Relaxed structures: P4/mbm Hf3Si2(100) on Pnma LaAsTe(001)

5 cells of Hf3Si2(100) on 4 of LaAsTe(001), with [01-1] along [100]; the film is strained by +4.3% and −0.5% in the plane and −0.7% along its normal. The learned potential PET-MAD placed the film on the substrate, for up to three pairs of terminations. DFT then relaxed up to 6 Å on each side of the interface, with the rest of the substrate held and the rest of the film rigid, and the same atoms of each slab alone.

The strained slab of P4/mbm Hf3Si2(100) alone (60 Hf and 40 Si atoms), relaxed in r2SCAN+rVV10:
100
Lattice="0 7.8981 0 -16.7335 0 0 0 0 25.92" pbc="T T F"
Si -12.427 0.732 6.518
Si -15.774 2.311 6.518
Si -2.387 3.891 6.518
Si -5.733 5.47 6.518
Si -9.08 7.05 6.518
Hf -1.538 1.458 6.965
Hf -4.885 3.038 6.965
Hf -8.232 4.617 6.964
Hf -11.578 6.197 6.965
Hf -14.925 7.777 6.964
Hf -10.082 1.239 7.851
Hf -13.429 2.819 7.851
Hf -0.042 4.398 7.851
Hf -3.389 5.978 7.851
Hf -6.736 7.558 7.851
Si -3.965 0.806 8.159
Si -7.311 2.386 8.159
Si -10.658 3.966 8.159
Si -14.005 5.545 8.159
Si -0.618 7.125 8.159
Hf -12.79 0.025 9.127
Hf -16.137 1.605 9.127
Hf -2.75 3.184 9.127
Hf -6.097 4.764 9.127
Hf -9.443 6.343 9.127
Si -8.201 0.83 9.909
Si -11.547 2.41 9.909
Si -14.894 3.99 9.909
Si -1.507 5.569 9.909
Si -4.854 7.149 9.909
Hf -2.171 0.317 10.255
Hf -5.518 1.897 10.255
Hf -8.865 3.476 10.255
Hf -12.212 5.056 10.255
Hf -15.558 6.636 10.255
Hf -10.538 0.335 11.343
Hf -13.885 1.914 11.343
Hf -0.498 3.494 11.343
Hf -3.845 5.074 11.343
Hf -7.191 6.653 11.343
Si -16.565 0.82 11.691
Si -3.179 2.4 11.691
Si -6.525 3.979 11.691
Si -9.872 5.559 11.691
Si -13.219 7.138 11.691
Hf -4.423 0.02 12.549
Hf -7.77 1.6 12.549
Hf -11.117 3.179 12.549
Hf -14.464 4.759 12.549
Hf -1.077 6.339 12.549
Si -12.367 0.803 13.407
Si -15.714 2.382 13.407
Si -2.327 3.962 13.407
Si -5.673 5.542 13.407
Si -9.02 7.121 13.407
Hf -1.651 1.302 13.755
Hf -4.998 2.882 13.755
Hf -8.345 4.461 13.755
Hf -11.691 6.041 13.755
Hf -15.038 7.621 13.755
Hf -10.018 1.301 14.789
Hf -13.365 2.881 14.789
Hf -16.712 4.461 14.789
Hf -3.325 6.04 14.789
Hf -6.672 7.62 14.789
Si -3.999 0.802 15.139
Si -7.346 2.382 15.139
Si -10.693 3.962 15.139
Si -14.04 5.541 15.139
Si -0.653 7.121 15.139
Hf -12.787 0.031 16.011
Hf -16.133 1.61 16.011
Hf -2.747 3.19 16.011
Hf -6.093 4.77 16.011
Hf -9.44 6.349 16.011
Si -8.197 0.821 16.86
Si -11.544 2.4 16.86
Si -14.891 3.98 16.86
Si -1.504 5.56 16.86
Si -4.851 7.139 16.86
Hf -2.194 0.32 17.205
Hf -5.54 1.9 17.205
Hf -8.887 3.479 17.205
Hf -12.234 5.059 17.205
Hf -15.581 6.638 17.205
Hf -10.522 0.34 18.229
Hf -13.869 1.92 18.229
Hf -0.482 3.5 18.229
Hf -3.829 5.079 18.229
Hf -7.176 6.659 18.229
Si -16.543 0.851 18.615
Si -3.156 2.43 18.615
Si -6.503 4.01 18.615
Si -9.85 5.59 18.615
Si -13.197 7.169 18.615
Hf -4.421 0.09 19.354
Hf -7.768 1.67 19.354
Hf -11.114 3.249 19.354
Hf -14.461 4.829 19.354
Hf -1.074 6.409 19.354
